Relaxed crystal structures

Th2Re2Si2C (C2/m), relaxed in r2SCAN:
{"group": "C2/m", "cell": {"a": 11.16, "b": 4.234, "c": 7.019, "beta": 128.5}, "sites": [["Th", "4i", 0.438, 0, 0.1736], ["Re", "4i", 0.2064, 0, 0.3075], ["Si", "4i", 0.1608, 0, 0.6076], ["C", "2a", 0, 0, 0]]}

TiW2Re (Immm), relaxed in PBEsol:
{"group": "Immm", "cell": {"a": 3.116, "b": 4.383, "c": 8.928}, "sites": [["Ti", "2a", 0, 0, 0], ["W", "4j", 0.5, 0, 0.2543], ["Re", "2c", 0.5, 0.5, 0]]}

ReGaGe (I4mm), relaxed in r2SCAN:
{"group": "I4mm", "cell": {"a": 3.259, "c": 8.144}, "sites": [["Re", "2a", 0, 0, 0], ["Ga", "2a", 0, 0, 0.331], ["Ge", "2a", 0, 0, 0.6571]]}

ReGaGe (P4/nmm), relaxed in r2SCAN:
{"group": "P4/nmm", "origin": 2, "cell": {"a": 3.263, "c": 8.141}, "sites": [["Re", "2c", 0.25, 0.25, 0.2408], ["Ga", "2c", 0.25, 0.25, 0.5806], ["Ge", "2c", 0.25, 0.25, 0.9078]]}

La2Re2Si2C (C2/m), relaxed in r2SCAN:
{"group": "C2/m", "cell": {"a": 11.387, "b": 4.134, "c": 7.333, "beta": 128.09}, "sites": [["La", "4i", 0.4326, 0, 0.6953], ["Re", "4i", 0.1993, 0, 0.0868], ["Si", "4i", 0.1654, 0, 0.7251], ["C", "2a", 0, 0, 0]]}
